Relaxed structures from a DFT study of the reaction As2(g) → As2* (adsorption of a growth species) on clean GaP(001)-2×4 with mixed dimers

They can include metastable forms and reference structures, such as a clean host or a free molecule. Learned potentials proposed many of the starting structures, and made any amorphous part.

A slab (Ga50H24P50), relaxed in r2SCAN+rVV10 with the first 56 atoms held:
124
Lattice="15.3776 0 0 0 15.3776 0 0 0 22.5" pbc="T T F"
H 0.835 0 6
H 3.01 0 6
H 6.854 0 6
H 8.524 0 6
H 10.698 0 6
H 14.543 0 6
H 3.01 3.844 6
H 4.679 3.844 6
H 6.854 3.844 6
H 10.698 3.844 6
H 12.368 3.844 6
H 14.543 3.844 6
H 0.835 7.689 6
H 3.01 7.689 6
H 6.854 7.689 6
H 8.524 7.689 6
H 10.698 7.689 6
H 14.543 7.689 6
H 3.01 11.533 6
H 4.679 11.533 6
H 6.854 11.533 6
H 10.698 11.533 6
H 12.368 11.533 6
H 14.543 11.533 6
P 1.922 0 6.929
P 5.767 0 6.929
P 9.611 0 6.929
P 13.455 0 6.929
P 1.922 3.844 6.929
P 5.767 3.844 6.929
P 9.611 3.844 6.929
P 13.455 3.844 6.929
P 1.922 7.689 6.929
P 5.767 7.689 6.929
P 9.611 7.689 6.929
P 13.455 7.689 6.929
P 1.922 11.533 6.929
P 5.767 11.533 6.929
P 9.611 11.533 6.929
P 13.455 11.533 6.929
Ga 1.922 1.922 8.288
Ga 5.767 1.922 8.288
Ga 9.611 1.922 8.288
Ga 13.455 1.922 8.288
Ga 1.922 5.767 8.288
Ga 5.767 5.767 8.288
Ga 9.611 5.767 8.288
Ga 13.455 5.767 8.288
Ga 1.922 9.611 8.288
Ga 5.767 9.611 8.288
Ga 9.611 9.611 8.288
Ga 13.455 9.611 8.288
Ga 1.922 13.455 8.288
Ga 5.767 13.455 8.288
Ga 9.611 13.455 8.288
Ga 13.455 13.455 8.288
P 3.849 1.91 9.617
P 11.562 1.909 9.617
P 7.705 1.979 9.626
P 7.704 5.725 9.6
P 3.85 5.771 9.627
P 11.562 5.774 9.627
P 3.849 9.599 9.617
P 11.561 9.597 9.617
P 7.706 9.668 9.625
P 7.704 13.413 9.6
P 3.85 13.459 9.627
P 11.562 13.463 9.627
P 0.021 1.956 9.73
P 0.021 5.737 9.74
P 0.021 9.645 9.73
P 0.021 13.426 9.74
Ga 3.903 0.003 10.949
Ga 3.903 7.692 10.949
Ga 7.735 7.684 10.883
Ga 7.735 15.373 10.884
Ga 11.658 0.005 10.954
Ga 3.911 3.83 10.992
Ga 11.53 3.831 10.987
Ga 7.765 3.872 11.027
Ga 11.658 7.694 10.954
Ga 3.911 11.519 10.992
Ga 11.53 11.52 10.986
Ga 7.765 11.561 11.027
Ga 0.042 0.008 11.123
Ga 0.042 7.698 11.123
Ga 0.08 3.84 11.195
Ga 0.081 11.529 11.195
P 5.834 7.643 12.224
P 9.679 7.647 12.183
P 5.834 15.332 12.224
P 9.679 15.336 12.183
P 5.856 3.874 12.369
P 9.631 3.875 12.404
P 5.856 11.562 12.369
P 9.63 11.564 12.404
P 2.059 0.039 12.506
P 13.396 3.814 12.524
P 2.059 7.728 12.507
P 13.396 11.502 12.524
P 13.455 0.038 12.553
P 2.087 3.815 12.575
P 13.455 7.727 12.553
P 2.087 11.503 12.575
Ga 3.114 5.799 13.4
Ga 12.384 5.787 13.4
Ga 3.114 13.487 13.4
Ga 12.385 13.476 13.399
Ga 3.254 1.895 13.546
Ga 12.244 1.906 13.549
Ga 3.255 9.584 13.548
Ga 12.244 9.594 13.546
Ga 5.936 1.849 13.613
Ga 9.559 1.833 13.608
Ga 5.938 9.538 13.613
Ga 9.561 9.522 13.608
Ga 5.621 5.814 13.798
Ga 9.876 5.837 13.79
Ga 5.621 13.502 13.798
Ga 9.877 13.526 13.79
Ga 7.746 6.787 14.714
Ga 7.746 14.475 14.713
P 7.749 1.436 15.109
P 7.751 9.126 15.109

A slab (As2Ga50H24P50), relaxed in r2SCAN+rVV10 with the first 56 atoms held:
126
Lattice="15.3776 0 0 0 15.3776 0 0 0 22.5" pbc="T T F"
H 0.835 0 6
H 3.01 0 6
H 6.854 0 6
H 8.524 0 6
H 10.698 0 6
H 14.543 0 6
H 3.01 3.844 6
H 4.679 3.844 6
H 6.854 3.844 6
H 10.698 3.844 6
H 12.368 3.844 6
H 14.543 3.844 6
H 0.835 7.689 6
H 3.01 7.689 6
H 6.854 7.689 6
H 8.524 7.689 6
H 10.698 7.689 6
H 14.543 7.689 6
H 3.01 11.533 6
H 4.679 11.533 6
H 6.854 11.533 6
H 10.698 11.533 6
H 12.368 11.533 6
H 14.543 11.533 6
P 1.922 0 6.929
P 5.767 0 6.929
P 9.611 0 6.929
P 13.455 0 6.929
P 1.922 3.844 6.929
P 5.767 3.844 6.929
P 9.611 3.844 6.929
P 13.455 3.844 6.929
P 1.922 7.689 6.929
P 5.767 7.689 6.929
P 9.611 7.689 6.929
P 13.455 7.689 6.929
P 1.922 11.533 6.929
P 5.767 11.533 6.929
P 9.611 11.533 6.929
P 13.455 11.533 6.929
Ga 1.922 1.922 8.288
Ga 5.767 1.922 8.288
Ga 9.611 1.922 8.288
Ga 13.455 1.922 8.288
Ga 1.922 5.767 8.288
Ga 5.767 5.767 8.288
Ga 9.611 5.767 8.288
Ga 13.455 5.767 8.288
Ga 1.922 9.611 8.288
Ga 5.767 9.611 8.288
Ga 9.611 9.611 8.288
Ga 13.455 9.611 8.288
Ga 1.922 13.455 8.288
Ga 5.767 13.455 8.288
Ga 9.611 13.455 8.288
Ga 13.455 13.455 8.288
P 3.849 1.903 9.615
P 11.559 1.931 9.637
P 7.708 1.99 9.643
P 7.704 5.725 9.608
P 3.849 5.758 9.62
P 11.553 5.787 9.636
P 3.851 9.596 9.615
P 11.557 9.597 9.62
P 7.705 9.669 9.632
P 7.712 13.395 9.621
P 11.558 13.45 9.648
P 3.848 13.463 9.621
P 0.015 1.945 9.721
P 0.031 5.706 9.7
P 0.032 9.677 9.689
P 0.021 13.437 9.729
Ga 3.929 7.678 10.933
Ga 7.731 7.686 10.894
Ga 7.736 15.37 10.887
Ga 3.905 0 10.95
Ga 11.652 0.01 10.957
Ga 3.915 3.819 10.989
Ga 11.52 3.874 11.025
Ga 0.138 7.698 10.97
Ga 11.605 7.702 10.974
Ga 3.923 11.526 10.979
Ga 11.501 11.49 11.023
Ga 0.037 0.008 11.126
Ga 7.772 3.889 11.063
Ga 7.796 11.539 11.073
Ga 0.077 3.821 11.175
Ga 0.112 11.548 11.168
P 5.826 7.627 12.24
P 9.643 7.688 12.216
P 5.833 15.329 12.228
P 9.678 15.338 12.202
P 13.592 7.7 12.318
P 5.837 3.883 12.389
P 2.037 7.733 12.438
P 5.846 11.558 12.367
P 2.053 0.033 12.503
P 2.054 3.781 12.545
P 13.412 3.811 12.524
P 9.639 3.921 12.478
P 9.647 11.483 12.506
P 13.436 11.551 12.494
P 13.452 0.041 12.554
P 2.082 11.518 12.554
Ga 2.997 5.785 13.332
Ga 3.112 13.491 13.404
Ga 3.242 1.885 13.549
Ga 12.905 5.86 13.537
Ga 12.869 9.528 13.531
Ga 3.194 9.582 13.494
Ga 12.376 13.5 13.457
Ga 9.528 1.843 13.622
Ga 5.93 1.851 13.61
Ga 12.247 1.903 13.595
Ga 5.804 9.537 13.623
Ga 5.426 5.793 13.841
Ga 9.552 5.929 13.811
Ga 9.435 9.44 13.787
Ga 5.618 13.493 13.797
Ga 9.846 13.506 13.8
Ga 7.435 6.836 14.733
Ga 7.728 14.473 14.734
P 7.727 1.436 15.123
P 7.505 9.154 15.181
As 11.489 6.447 15.344
As 11.415 8.95 15.314

A slab (As2Ga50H24P50), relaxed in r2SCAN+rVV10 with the first 56 atoms held:
126
Lattice="15.3776 0 0 0 15.3776 0 0 0 22.5" pbc="T T F"
H 0.835 0 6
H 3.01 0 6
H 6.854 0 6
H 8.524 0 6
H 10.698 0 6
H 14.543 0 6
H 3.01 3.844 6
H 4.679 3.844 6
H 6.854 3.844 6
H 10.698 3.844 6
H 12.368 3.844 6
H 14.543 3.844 6
H 0.835 7.689 6
H 3.01 7.689 6
H 6.854 7.689 6
H 8.524 7.689 6
H 10.698 7.689 6
H 14.543 7.689 6
H 3.01 11.533 6
H 4.679 11.533 6
H 6.854 11.533 6
H 10.698 11.533 6
H 12.368 11.533 6
H 14.543 11.533 6
P 1.922 0 6.929
P 5.767 0 6.929
P 9.611 0 6.929
P 13.455 0 6.929
P 1.922 3.844 6.929
P 5.767 3.844 6.929
P 9.611 3.844 6.929
P 13.455 3.844 6.929
P 1.922 7.689 6.929
P 5.767 7.689 6.929
P 9.611 7.689 6.929
P 13.455 7.689 6.929
P 1.922 11.533 6.929
P 5.767 11.533 6.929
P 9.611 11.533 6.929
P 13.455 11.533 6.929
Ga 1.922 1.922 8.288
Ga 5.767 1.922 8.288
Ga 9.611 1.922 8.288
Ga 13.455 1.922 8.288
Ga 1.922 5.767 8.288
Ga 5.767 5.767 8.288
Ga 9.611 5.767 8.288
Ga 13.455 5.767 8.288
Ga 1.922 9.611 8.288
Ga 5.767 9.611 8.288
Ga 9.611 9.611 8.288
Ga 13.455 9.611 8.288
Ga 1.922 13.455 8.288
Ga 5.767 13.455 8.288
Ga 9.611 13.455 8.288
Ga 13.455 13.455 8.288
P 3.85 1.908 9.614
P 11.556 1.909 9.62
P 7.701 1.968 9.626
P 7.703 5.735 9.604
P 3.851 5.766 9.623
P 11.557 5.783 9.632
P 3.85 9.596 9.617
P 11.561 9.585 9.635
P 7.714 9.653 9.648
P 7.715 13.435 9.625
P 3.847 13.452 9.619
P 0.034 1.924 9.687
P 0.036 5.767 9.699
P 0.014 9.651 9.728
P 0.019 13.413 9.732
P 11.554 13.478 9.651
Ga 7.771 0.015 10.943
Ga 3.921 7.685 10.943
Ga 7.768 7.668 10.934
Ga 3.914 15.372 10.934
Ga 11.622 0.031 10.996
Ga 0.198 3.838 11.04
Ga 3.931 3.828 10.987
Ga 11.488 3.84 10.976
Ga 7.731 3.868 11.005
Ga 11.66 7.675 10.996
Ga 3.905 11.517 10.988
Ga 11.517 11.519 11.001
Ga 7.768 11.563 11.033
Ga 0.039 7.708 11.116
Ga 0.066 15.368 11.098
Ga 0.061 11.528 11.203
P 5.836 7.631 12.245
P 5.826 15.331 12.225
P 9.698 0.06 12.31
P 13.544 3.84 12.252
P 9.722 7.604 12.276
P 5.838 3.88 12.385
P 9.576 3.857 12.374
P 5.844 11.566 12.363
P 9.621 11.57 12.442
P 2.054 0.023 12.483
P 2.067 3.801 12.529
P 2.044 7.743 12.476
P 13.381 11.499 12.538
P 13.485 15.365 12.53
P 13.468 7.721 12.574
P 2.071 11.503 12.566
Ga 3.025 5.796 13.348
Ga 3.099 13.478 13.395
Ga 3.211 1.887 13.509
Ga 12.887 2.02 13.515
Ga 12.906 5.661 13.527
Ga 3.232 9.59 13.537
Ga 12.356 13.455 13.472
Ga 5.841 1.846 13.623
Ga 5.897 9.548 13.611
Ga 9.487 9.514 13.636
Ga 12.227 9.593 13.619
Ga 9.469 1.955 13.777
Ga 9.581 5.728 13.819
Ga 5.467 5.797 13.841
Ga 5.598 13.5 13.796
Ga 9.823 13.558 13.834
Ga 7.528 6.796 14.716
Ga 7.673 14.511 14.76
P 7.669 9.13 15.138
P 7.578 1.463 15.157
As 11.433 2.561 15.305
As 11.497 5.069 15.345

A slab (As2Ga50H24P50), relaxed in r2SCAN+rVV10 with the first 56 atoms held:
126
Lattice="15.3776 0 0 0 15.3776 0 0 0 22.5" pbc="T T F"
H 0.835 0 6
H 3.01 0 6
H 6.854 0 6
H 8.524 0 6
H 10.698 0 6
H 14.543 0 6
H 3.01 3.844 6
H 4.679 3.844 6
H 6.854 3.844 6
H 10.698 3.844 6
H 12.368 3.844 6
H 14.543 3.844 6
H 0.835 7.689 6
H 3.01 7.689 6
H 6.854 7.689 6
H 8.524 7.689 6
H 10.698 7.689 6
H 14.543 7.689 6
H 3.01 11.533 6
H 4.679 11.533 6
H 6.854 11.533 6
H 10.698 11.533 6
H 12.368 11.533 6
H 14.543 11.533 6
P 1.922 0 6.929
P 5.767 0 6.929
P 9.611 0 6.929
P 13.455 0 6.929
P 1.922 3.844 6.929
P 5.767 3.844 6.929
P 9.611 3.844 6.929
P 13.455 3.844 6.929
P 1.922 7.689 6.929
P 5.767 7.689 6.929
P 9.611 7.689 6.929
P 13.455 7.689 6.929
P 1.922 11.533 6.929
P 5.767 11.533 6.929
P 9.611 11.533 6.929
P 13.455 11.533 6.929
Ga 1.922 1.922 8.288
Ga 5.767 1.922 8.288
Ga 9.611 1.922 8.288
Ga 13.455 1.922 8.288
Ga 1.922 5.767 8.288
Ga 5.767 5.767 8.288
Ga 9.611 5.767 8.288
Ga 13.455 5.767 8.288
Ga 1.922 9.611 8.288
Ga 5.767 9.611 8.288
Ga 9.611 9.611 8.288
Ga 13.455 9.611 8.288
Ga 1.922 13.455 8.288
Ga 5.767 13.455 8.288
Ga 9.611 13.455 8.288
Ga 13.455 13.455 8.288
P 3.852 1.91 9.617
P 3.864 5.727 9.579
P 7.704 5.743 9.633
P 3.868 9.602 9.588
P 11.552 9.578 9.638
P 7.705 13.402 9.628
P 3.847 13.459 9.612
P 0.015 1.915 9.689
P 7.702 1.989 9.65
P 11.567 1.962 9.668
P 0.019 5.683 9.683
P 11.548 5.811 9.656
P 0.016 9.701 9.671
P 7.706 9.661 9.652
P 11.564 13.42 9.685
P 0.022 13.46 9.7
Ga 3.954 7.649 10.837
Ga 0.098 7.7 10.921
Ga 3.901 15.373 10.933
Ga 7.722 15.372 10.907
Ga 11.66 0.013 10.959
Ga 3.889 3.836 10.993
Ga 7.659 7.693 10.951
Ga 11.587 7.71 11.022
Ga 3.89 11.515 10.969
Ga 0.048 0.003 11.119
Ga 0.113 3.758 11.135
Ga 7.708 3.888 11.071
Ga 11.596 3.936 11.073
Ga 11.548 11.422 11.086
Ga 7.726 11.547 11.081
Ga 0.129 11.605 11.135
P 2.088 7.709 12.153
P 5.816 15.341 12.234
P 9.684 15.33 12.21
P 5.74 7.647 12.291
P 9.638 7.681 12.341
P 5.776 3.928 12.437
P 13.522 7.705 12.356
P 5.772 11.532 12.384
P 2.05 0.025 12.485
P 13.465 0.04 12.547
P 2.046 3.795 12.496
P 13.518 3.82 12.543
P 9.635 3.896 12.469
P 2.065 11.511 12.506
P 9.617 11.508 12.514
P 13.518 11.529 12.525
Ga 3.061 13.466 13.399
Ga 3.174 1.91 13.518
Ga 14.253 5.846 13.526
Ga 8.83 9.53 13.538
Ga 12.415 13.497 13.47
Ga 9.439 1.825 13.615
Ga 5.836 1.868 13.62
Ga 12.286 1.898 13.634
Ga 8.888 5.827 13.617
Ga 2.416 5.882 13.601
Ga 14.301 9.53 13.556
Ga 2.62 9.456 13.688
Ga 5.299 9.552 13.671
Ga 4.951 5.802 13.826
Ga 5.566 13.484 13.773
Ga 9.84 13.528 13.843
Ga 7.662 14.465 14.737
Ga 6.904 6.894 14.769
P 7.663 1.434 15.122
As 0.518 6.425 15.207
As 0.577 8.935 15.214
P 7.225 9.206 15.16

A slab (As2Ga50H24P50), relaxed in r2SCAN+rVV10 with the first 56 atoms held:
126
Lattice="15.3776 0 0 0 15.3776 0 0 0 22.5" pbc="T T F"
H 0.835 0 6
H 3.01 0 6
H 6.854 0 6
H 8.524 0 6
H 10.698 0 6
H 14.543 0 6
H 3.01 3.844 6
H 4.679 3.844 6
H 6.854 3.844 6
H 10.698 3.844 6
H 12.368 3.844 6
H 14.543 3.844 6
H 0.835 7.689 6
H 3.01 7.689 6
H 6.854 7.689 6
H 8.524 7.689 6
H 10.698 7.689 6
H 14.543 7.689 6
H 3.01 11.533 6
H 4.679 11.533 6
H 6.854 11.533 6
H 10.698 11.533 6
H 12.368 11.533 6
H 14.543 11.533 6
P 1.922 0 6.929
P 5.767 0 6.929
P 9.611 0 6.929
P 13.455 0 6.929
P 1.922 3.844 6.929
P 5.767 3.844 6.929
P 9.611 3.844 6.929
P 13.455 3.844 6.929
P 1.922 7.689 6.929
P 5.767 7.689 6.929
P 9.611 7.689 6.929
P 13.455 7.689 6.929
P 1.922 11.533 6.929
P 5.767 11.533 6.929
P 9.611 11.533 6.929
P 13.455 11.533 6.929
Ga 1.922 1.922 8.288
Ga 5.767 1.922 8.288
Ga 9.611 1.922 8.288
Ga 13.455 1.922 8.288
Ga 1.922 5.767 8.288
Ga 5.767 5.767 8.288
Ga 9.611 5.767 8.288
Ga 13.455 5.767 8.288
Ga 1.922 9.611 8.288
Ga 5.767 9.611 8.288
Ga 9.611 9.611 8.288
Ga 13.455 9.611 8.288
Ga 1.922 13.455 8.288
Ga 5.767 13.455 8.288
Ga 9.611 13.455 8.288
Ga 13.455 13.455 8.288
P 3.849 1.9 9.613
P 11.557 1.921 9.625
P 7.708 1.985 9.64
P 7.706 5.74 9.62
P 3.852 5.769 9.628
P 11.557 5.775 9.631
P 3.851 9.601 9.618
P 11.56 9.6 9.624
P 7.705 9.654 9.641
P 7.706 13.386 9.625
P 3.851 13.458 9.626
P 11.561 13.477 9.624
P 0.02 1.94 9.709
P 0.021 5.716 9.709
P 0.022 9.66 9.7
P 0.022 13.443 9.716
Ga 3.937 7.692 10.949
Ga 7.721 7.687 10.94
Ga 7.735 15.364 10.885
Ga 11.655 0.015 10.959
Ga 3.905 3.818 10.98
Ga 11.513 3.842 11.007
Ga 7.769 3.888 11.048
Ga 0.05 7.693 11.03
Ga 11.627 7.69 10.963
Ga 3.931 11.524 10.994
Ga 11.516 11.54 10.979
Ga 3.906 15.375 10.951
Ga 0.042 0.008 11.118
Ga 7.765 11.522 11.078
Ga 0.092 11.556 11.143
Ga 0.074 3.813 11.157
P 9.671 7.686 12.241
P 5.833 15.321 12.229
P 9.678 15.347 12.194
P 5.824 7.66 12.285
P 5.839 3.856 12.369
P 2.002 7.706 12.423
P 5.842 11.52 12.417
P 9.654 11.544 12.443
P 2.055 0.032 12.501
P 13.461 0.041 12.548
P 2.048 3.777 12.534
P 13.428 3.787 12.491
P 9.622 3.915 12.467
P 13.534 7.699 12.467
P 2.053 11.542 12.533
P 13.447 11.56 12.468
Ga 2.998 5.775 13.321
Ga 12.495 5.774 13.348
Ga 3.082 9.581 13.421
Ga 12.462 9.602 13.373
Ga 3.115 13.493 13.416
Ga 12.39 13.491 13.413
Ga 3.243 1.887 13.542
Ga 12.253 1.907 13.55
Ga 5.935 1.838 13.616
Ga 9.55 1.844 13.623
Ga 5.44 5.774 13.745
Ga 5.604 9.531 13.734
Ga 9.966 9.531 13.68
Ga 10.034 5.919 13.778
Ga 5.628 13.486 13.802
Ga 9.874 13.526 13.794
Ga 7.743 14.469 14.734
P 7.742 1.433 15.123
Ga 6.908 6.85 15.345
P 6.595 9.13 15.818
As 8.988 9.073 15.875
As 9.222 6.576 16.003

A slab (As2Ga50H24P50), relaxed in r2SCAN+rVV10 with the first 56 atoms held:
126
Lattice="15.3776 0 0 0 15.3776 0 0 0 22.5" pbc="T T F"
H 0.835 0 6
H 3.01 0 6
H 6.854 0 6
H 8.524 0 6
H 10.698 0 6
H 14.543 0 6
H 3.01 3.844 6
H 4.679 3.844 6
H 6.854 3.844 6
H 10.698 3.844 6
H 12.368 3.844 6
H 14.543 3.844 6
H 0.835 7.689 6
H 3.01 7.689 6
H 6.854 7.689 6
H 8.524 7.689 6
H 10.698 7.689 6
H 14.543 7.689 6
H 3.01 11.533 6
H 4.679 11.533 6
H 6.854 11.533 6
H 10.698 11.533 6
H 12.368 11.533 6
H 14.543 11.533 6
P 1.922 0 6.929
P 5.767 0 6.929
P 9.611 0 6.929
P 13.455 0 6.929
P 1.922 3.844 6.929
P 5.767 3.844 6.929
P 9.611 3.844 6.929
P 13.455 3.844 6.929
P 1.922 7.689 6.929
P 5.767 7.689 6.929
P 9.611 7.689 6.929
P 13.455 7.689 6.929
P 1.922 11.533 6.929
P 5.767 11.533 6.929
P 9.611 11.533 6.929
P 13.455 11.533 6.929
Ga 1.922 1.922 8.288
Ga 5.767 1.922 8.288
Ga 9.611 1.922 8.288
Ga 13.455 1.922 8.288
Ga 1.922 5.767 8.288
Ga 5.767 5.767 8.288
Ga 9.611 5.767 8.288
Ga 13.455 5.767 8.288
Ga 1.922 9.611 8.288
Ga 5.767 9.611 8.288
Ga 9.611 9.611 8.288
Ga 13.455 9.611 8.288
Ga 1.922 13.455 8.288
Ga 5.767 13.455 8.288
Ga 9.611 13.455 8.288
Ga 13.455 13.455 8.288
P 3.847 1.905 9.608
P 11.563 1.904 9.608
P 7.705 1.974 9.62
P 7.705 5.739 9.609
P 3.857 5.786 9.64
P 11.555 5.788 9.64
P 3.855 9.583 9.629
P 7.706 9.644 9.64
P 11.556 9.582 9.628
P 7.704 13.417 9.596
P 3.846 13.468 9.617
P 11.564 13.473 9.617
P 0.02 1.943 9.712
P 0.021 5.739 9.737
P 0.02 9.654 9.719
P 0.02 13.426 9.736
Ga 3.902 0.005 10.948
Ga 7.735 7.672 10.944
Ga 7.735 15.372 10.888
Ga 11.659 0.008 10.954
Ga 3.899 3.824 10.972
Ga 11.539 3.825 10.967
Ga 7.764 3.87 11.007
Ga 3.95 7.693 11.004
Ga 11.612 7.694 11.008
Ga 3.897 11.527 10.966
Ga 11.542 11.53 10.959
Ga 7.764 11.557 11.007
Ga 0.042 0.007 11.119
Ga 0.043 7.715 11.108
Ga 0.079 3.819 11.162
Ga 0.081 11.532 11.186
P 5.831 15.339 12.223
P 9.681 15.343 12.183
P 5.846 3.849 12.332
P 5.872 7.644 12.341
P 9.642 7.648 12.302
P 5.838 11.593 12.321
P 9.637 3.853 12.37
P 9.647 11.596 12.356
P 2.057 0.038 12.503
P 2.057 3.789 12.539
P 13.424 3.787 12.486
P 2.042 7.738 12.501
P 13.473 7.737 12.548
P 13.401 11.514 12.512
P 13.457 0.037 12.55
P 2.082 11.515 12.563
Ga 3.032 5.774 13.361
Ga 12.468 5.762 13.36
Ga 3.114 13.493 13.397
Ga 12.382 13.48 13.396
Ga 3.25 1.898 13.537
Ga 12.246 1.909 13.539
Ga 3.23 9.601 13.531
Ga 12.27 9.613 13.53
Ga 9.553 1.839 13.612
Ga 5.936 1.855 13.617
Ga 5.892 9.624 13.623
Ga 9.609 9.61 13.622
Ga 5.511 5.742 13.757
Ga 9.988 5.764 13.756
Ga 5.621 13.504 13.789
Ga 9.873 13.528 13.781
Ga 7.744 14.473 14.71
P 7.747 1.437 15.114
P 7.751 9.779 15.132
Ga 7.741 7.592 15.671
As 6.461 5.605 15.971
As 9.047 5.624 15.973
